Relaxed structures: Sn(100) on Y2SiO5(001) (X2 oxyorthosilicate structure)

The metal film is strained to fit the substrate, and the learned potential PET-MAD placed it. DFT then relaxed the substrate's upper half and the film's two nearest planes, with the rest of the film rigid.

The strained film alone (40 Sn atoms), relaxed in r2SCAN+rVV10:
40
Lattice="-2.8204 6.0694 0 -13.0612 -6.0694 0 0 0 29.9349" pbc="T T F"
Sn -13.139 -1.11 15.445
Sn -8.061 1.183 15.513
Sn -13.419 -4.12 15.658
Sn -10.072 -1.134 15.65
Sn -3.37 1.911 15.653
Sn -6.161 3.651 15.679
Sn -3.392 4.952 15.822
Sn -10.393 -4.231 15.927
Sn -7.526 -2.889 15.873
Sn -5.49 -0.414 15.868
Sn -2.309 3.225 18.311
Sn -13.297 -0.523 18.402
Sn -8.548 0.578 18.403
Sn -12.582 -4.421 18.539
Sn -10.582 -1.904 18.519
Sn -6.476 -1.618 18.55
Sn -4.377 0.88 18.471
Sn -6.583 2.995 18.545
Sn -1.766 -0.689 18.574
Sn -11.255 1.947 18.559
Sn -12.037 -3.59 21.45
Sn -7.043 -2.377 21.45
Sn -13.96 -1.163 21.45
Sn -9.989 -1.163 21.45
Sn -4.995 0.051 21.45
Sn -1.024 0.051 21.45
Sn -11.912 1.265 21.45
Sn -7.941 1.265 21.45
Sn -2.947 2.479 21.45
Sn -5.893 3.693 21.45
Sn -12.55 -4.197 24.383
Sn -10.501 -1.769 24.383
Sn -6.531 -1.769 24.383
Sn -13.448 -0.556 24.383
Sn -1.536 -0.556 24.383
Sn -8.453 0.658 24.383
Sn -4.483 0.658 24.383
Sn -11.4 1.872 24.383
Sn -6.405 3.086 24.383
Sn -2.435 3.086 24.383

The substrate's slab alone (40 O, 8 Si and 16 Y atoms), relaxed in r2SCAN+rVV10:
64
Lattice="-2.8204 6.0694 0 -13.0612 -6.0694 0 0 0 29.9349" pbc="T T F"
O -8.947 -0.247 5.5
O -1.006 -0.247 5.5
Y -14.642 -1.059 5.669
Y -6.701 -1.059 5.669
O -13.717 -2.97 5.752
O -8.597 3.099 5.752
O -11.09 -5.138 6.25
O -5.97 0.931 6.25
O -10.925 -1.92 6.462
Y -9.966 1.644 6.514
Y -2.025 1.644 6.514
O -5.805 4.149 6.462
Si -9.483 -1.318 6.63
Si -4.363 4.751 6.63
O -8.233 -2.395 6.711
O -3.113 3.675 6.711
Y -12.323 -3.008 7.683
Si -13.267 0.547 7.696
Si -5.326 0.547 7.696
Y -7.203 3.062 7.683
O -13.658 -1.07 7.769
O -5.717 -1.07 7.769
O -11.691 0.838 7.825
O -3.75 0.838 7.825
O -9.261 -0.473 8.027
O -1.32 -0.473 8.027
O -9.256 2.332 8.432
O -1.315 2.332 8.432
O -11.341 -4.798 8.832
O -6.22 1.272 8.832
Y -7.558 -1.705 9.018
Y -2.437 4.365 9.018
Y -10.282 0.82 9.632
Y -2.341 0.82 9.632
O -11.735 -2.318 9.757
O -6.615 3.751 9.757
O -8.624 -3.265 10.244
O -3.503 2.805 10.244
O -8.608 -0.451 10.629
O -3.487 5.618 10.629
O -14.128 -1.785 10.864
O -6.187 -1.785 10.864
Si -12.539 -1.532 10.92
Si -4.598 -1.532 10.92
O -12.133 0.084 10.855
O -4.192 0.084 10.855
Y -10.678 -4.023 10.982
Y -5.558 2.046 10.982
Si -8.376 0.364 12.038
Si -0.435 0.364 12.038
O -9.621 1.449 11.966
O -1.68 1.449 11.966
O -12.049 -5.124 12.223
Y -7.911 -2.611 12.167
O -6.929 0.946 12.223
Y -2.791 3.458 12.167
O -11.82 -1.95 12.324
O -6.699 4.119 12.324
O -9.266 -4.092 12.905
O -4.146 1.977 12.905
Y -11.157 0.069 12.951
Y -3.217 0.069 12.951
O -8.922 -0.717 13.157
O -3.802 5.353 13.157

The strained film alone (40 Sn atoms), relaxed in r2SCAN+rVV10:
40
Lattice="-2.8204 6.0694 0 -13.0612 -6.0694 0 0 0 29.9349" pbc="T T F"
Sn -11.888 -3.234 15.579
Sn -7.51 -2.772 15.581
Sn -14.426 -1.558 15.581
Sn -9.84 -0.806 15.579
Sn -5.461 -0.344 15.581
Sn -0.875 0.408 15.579
Sn -12.378 0.87 15.581
Sn -7.792 1.622 15.579
Sn -3.413 2.083 15.581
Sn -5.744 4.049 15.579
Sn -12.864 -4.398 18.284
Sn -10.816 -1.971 18.284
Sn -6.545 -1.621 18.286
Sn -1.851 -0.757 18.284
Sn -13.462 -0.407 18.286
Sn -8.768 0.457 18.284
Sn -4.497 0.807 18.286
Sn -11.414 2.021 18.286
Sn -6.72 2.885 18.284
Sn -2.449 3.235 18.286
Sn -12.204 -3.617 21.227
Sn -7.21 -2.403 21.227
Sn -14.126 -1.189 21.227
Sn -10.156 -1.189 21.227
Sn -5.162 0.025 21.227
Sn -1.191 0.025 21.227
Sn -12.078 1.238 21.227
Sn -8.108 1.238 21.227
Sn -3.113 2.452 21.227
Sn -6.06 3.666 21.227
Sn -12.716 -4.224 24.161
Sn -10.668 -1.796 24.161
Sn -6.698 -1.796 24.161
Sn -13.615 -0.582 24.161
Sn -1.703 -0.582 24.161
Sn -8.62 0.631 24.161
Sn -4.65 0.631 24.161
Sn -11.566 1.845 24.161
Sn -6.572 3.059 24.161
Sn -2.601 3.059 24.161
